Relaxed structures: P4/nmm SnO(001) on P-3m1 HfS2(0001)

5 cells of SnO(001) on 6 of HfS2(0001), with [100] along [11-20]; the film is strained by −0.7% and −4.4% in the plane and +2.2% along its normal. The learned potential PET-MAD placed the film on the substrate, for up to three pairs of terminations. DFT then relaxed up to 6 Å on each side of the interface, with the rest of the substrate held and the rest of the film rigid, and the same atoms of each slab alone.

The interface (24 Hf, 50 O, 48 S and 50 Sn atoms), relaxed in r2SCAN+rVV10:
172
Lattice="3.6298 0 0 0 18.8611 0 0 0 60.48" pbc="T T F"
S 1.813 1.04 7.231
S 3.628 4.183 7.231
S 1.813 7.327 7.231
S 3.628 10.47 7.231
S 1.813 13.614 7.231
S 3.628 16.757 7.231
Hf 1.81 3.13 8.667
Hf 3.624 6.273 8.667
Hf 1.81 9.417 8.667
Hf 3.624 12.56 8.667
Hf 1.81 15.704 8.667
Hf 3.624 18.847 8.667
S 3.626 2.088 10.101
S 1.812 5.232 10.101
S 3.626 8.375 10.101
S 1.812 11.519 10.101
S 3.626 14.662 10.101
S 1.812 17.806 10.101
S 1.815 1.048 13.113
S 0 4.191 13.113
S 1.815 7.335 13.113
S 0 10.478 13.113
S 1.815 13.622 13.113
S 0 16.765 13.113
Hf 0 0 14.548
Hf 1.815 3.143 14.548
Hf 0 6.287 14.548
Hf 1.815 9.431 14.548
Hf 0 12.574 14.548
Hf 1.815 15.718 14.548
S 0 2.096 15.984
S 1.815 5.239 15.984
S 0 8.383 15.984
S 1.815 11.526 15.984
S 0 14.67 15.984
S 1.815 17.813 15.984
S 1.815 1.048 18.998
S 0 4.191 18.998
S 1.815 7.335 18.998
S 0 10.478 18.998
S 1.815 13.622 18.998
S 0 16.765 18.998
Hf 0 0 20.433
Hf 1.815 3.143 20.433
Hf 0 6.287 20.433
Hf 1.815 9.431 20.433
Hf 0 12.574 20.433
Hf 1.815 15.718 20.433
S 0 2.096 21.869
S 1.815 5.239 21.869
S 0 8.383 21.869
S 1.815 11.526 21.869
S 0 14.67 21.869
S 1.815 17.813 21.869
S 1.831 1.06 24.77
S 0.016 4.229 24.846
S 0.016 16.746 24.777
S 1.832 7.344 24.939
S 1.832 13.569 24.877
S 0.017 10.455 24.951
Hf 1.831 3.133 26.239
Hf 1.831 15.722 26.226
Hf 0.016 18.855 26.187
Hf 0.017 12.577 26.347
Hf 0.017 6.275 26.351
Hf 1.832 9.429 26.397
S 0.015 2.062 27.655
S 0.015 14.726 27.702
S 1.833 17.828 27.653
S 1.833 5.181 27.777
S 0.016 8.36 27.832
S 1.833 11.551 27.831
Sn 0.11 2.614 31.219
Sn 0.107 6.351 31.183
Sn 0.106 10.151 31.184
Sn 0.11 13.871 31.216
Sn 0.105 17.67 31.162
O 0.107 0.7 32.334
O 0.107 8.25 32.327
O 0.107 15.784 32.334
O 0.108 4.484 32.389
O 1.923 6.36 32.43
O 1.922 10.136 32.428
O 0.108 12.008 32.397
O 1.922 17.672 32.404
O 1.924 2.597 32.461
O 1.924 13.891 32.46
Sn 1.922 0.689 33.546
Sn 1.922 8.249 33.54
Sn 1.922 15.794 33.546
Sn 1.923 4.49 33.585
Sn 1.923 12.003 33.59
Sn 0.107 2.587 36.044
Sn 0.107 6.359 36.044
Sn 0.107 10.132 36.044
Sn 0.107 13.904 36.044
Sn 0.107 17.676 36.044
O 0.107 0.701 37.191
O 0.107 4.473 37.191
O 0.107 8.245 37.191
O 0.107 12.018 37.191
O 0.107 15.79 37.191
O 1.922 2.587 37.262
O 1.922 6.359 37.262
O 1.922 10.131 37.262
O 1.922 13.904 37.262
O 1.922 17.676 37.262
Sn 1.922 0.7 38.41
Sn 1.922 4.472 38.41
Sn 1.922 8.245 38.41
Sn 1.922 12.017 38.41
Sn 1.922 15.789 38.41
Sn 0.107 2.587 40.92
Sn 0.107 6.359 40.92
Sn 0.107 10.132 40.92
Sn 0.107 13.904 40.92
Sn 0.107 17.676 40.92
O 0.107 0.701 42.066
O 1.922 2.587 42.137
O 0.107 4.473 42.066
O 1.922 6.359 42.137
O 0.107 8.245 42.066
O 1.922 10.131 42.137
O 0.107 12.018 42.066
O 1.922 13.904 42.137
O 0.107 15.79 42.066
O 1.922 17.676 42.137
Sn 1.922 0.7 43.285
Sn 1.922 4.472 43.285
Sn 1.922 8.245 43.285
Sn 1.922 12.017 43.285
Sn 1.922 15.789 43.285
Sn 0.107 2.587 45.795
Sn 0.107 6.359 45.795
Sn 0.107 10.132 45.795
Sn 0.107 13.904 45.795
Sn 0.107 17.676 45.795
O 0.107 0.701 46.942
O 0.107 4.473 46.942
O 0.107 8.245 46.942
O 0.107 12.018 46.942
O 0.107 15.79 46.942
O 1.922 2.587 47.013
O 1.922 6.359 47.013
O 1.922 10.131 47.013
O 1.922 13.904 47.013
O 1.922 17.676 47.013
Sn 1.922 0.7 48.161
Sn 1.922 4.472 48.161
Sn 1.922 8.245 48.161
Sn 1.922 12.017 48.161
Sn 1.922 15.789 48.161
Sn 0.102 2.591 50.789
Sn 0.102 6.363 50.789
Sn 0.102 10.135 50.789
Sn 0.102 13.907 50.789
Sn 0.102 17.679 50.789
O 0.1 0.705 51.931
O 0.1 4.477 51.931
O 0.1 8.249 51.931
O 0.1 12.021 51.931
O 0.1 15.793 51.931
O 1.916 2.591 52.01
O 1.916 6.363 52.01
O 1.916 10.135 52.01
O 1.916 13.907 52.01
O 1.916 17.68 52.01
Sn 1.916 0.703 53.166
Sn 1.916 4.475 53.166
Sn 1.916 8.248 53.166
Sn 1.916 12.02 53.166
Sn 1.916 15.792 53.166

The strained slab of P4/nmm SnO(001) alone (50 O and 50 Sn atoms), relaxed in r2SCAN+rVV10:
100
Lattice="3.6298 0 0 0 18.8611 0 0 0 35.84" pbc="T T F"
Sn 0.112 2.582 6.903
Sn 0.112 6.354 6.903
Sn 0.112 10.127 6.902
Sn 0.112 13.899 6.902
Sn 0.112 17.671 6.903
O 0.112 0.696 8.05
O 0.112 4.469 8.05
O 0.112 8.241 8.05
O 1.927 2.583 8.13
O 1.927 6.354 8.13
O 1.926 10.127 8.13
O 0.112 12.013 8.05
O 1.927 13.899 8.13
O 0.112 15.785 8.05
O 1.927 17.671 8.131
Sn 1.927 0.696 9.274
Sn 1.927 4.468 9.274
Sn 1.927 8.24 9.274
Sn 1.927 12.013 9.274
Sn 1.927 15.784 9.274
Sn 0.116 2.58 11.867
Sn 0.116 6.352 11.867
Sn 0.116 10.124 11.867
Sn 0.116 13.897 11.867
Sn 0.116 17.669 11.867
O 0.116 0.694 13.013
O 0.116 4.466 13.013
O 0.116 8.238 13.013
O 0.116 12.01 13.013
O 0.116 15.783 13.013
O 1.931 2.58 13.084
O 1.931 6.352 13.084
O 1.931 10.124 13.084
O 1.931 13.896 13.084
O 1.931 17.669 13.084
Sn 1.931 0.693 14.232
Sn 1.931 4.465 14.232
Sn 1.931 8.237 14.232
Sn 1.931 12.009 14.232
Sn 1.931 15.782 14.232
Sn 0.116 2.58 16.742
Sn 0.116 6.352 16.742
Sn 0.116 10.124 16.742
Sn 0.116 13.897 16.742
Sn 0.116 17.669 16.742
O 0.116 0.694 17.889
O 0.116 4.466 17.889
O 0.116 8.238 17.889
O 0.116 12.01 17.889
O 0.116 15.783 17.889
O 1.931 2.58 17.96
O 1.931 6.352 17.96
O 1.931 10.124 17.96
O 1.931 13.896 17.96
O 1.931 17.669 17.96
Sn 1.931 0.693 19.108
Sn 1.931 4.465 19.108
Sn 1.931 8.237 19.108
Sn 1.931 12.009 19.108
Sn 1.931 15.782 19.108
Sn 0.116 2.58 21.618
Sn 0.116 6.352 21.618
Sn 0.116 10.124 21.618
Sn 0.116 13.897 21.618
Sn 0.116 17.669 21.618
O 0.116 0.694 22.764
O 1.931 2.58 22.835
O 0.116 4.466 22.764
O 1.931 6.352 22.835
O 0.116 8.238 22.764
O 1.931 10.124 22.835
O 0.116 12.01 22.764
O 1.931 13.896 22.835
O 0.116 15.783 22.764
O 1.931 17.669 22.835
Sn 1.931 0.693 23.983
Sn 1.931 4.465 23.983
Sn 1.931 8.237 23.983
Sn 1.931 12.009 23.983
Sn 1.931 15.782 23.983
Sn 0.111 2.583 26.612
Sn 0.111 6.356 26.612
Sn 0.111 10.128 26.612
Sn 0.111 13.9 26.612
Sn 0.111 17.672 26.612
O 0.109 0.697 27.754
O 1.925 2.583 27.833
O 0.109 4.47 27.754
O 1.925 6.356 27.833
O 0.109 8.242 27.754
O 1.925 10.128 27.833
O 0.109 12.014 27.754
O 1.925 13.9 27.833
O 0.109 15.786 27.754
O 1.925 17.672 27.833
Sn 1.925 0.696 28.989
Sn 1.925 4.468 28.989
Sn 1.925 8.24 28.989
Sn 1.925 12.013 28.989
Sn 1.925 15.785 28.989
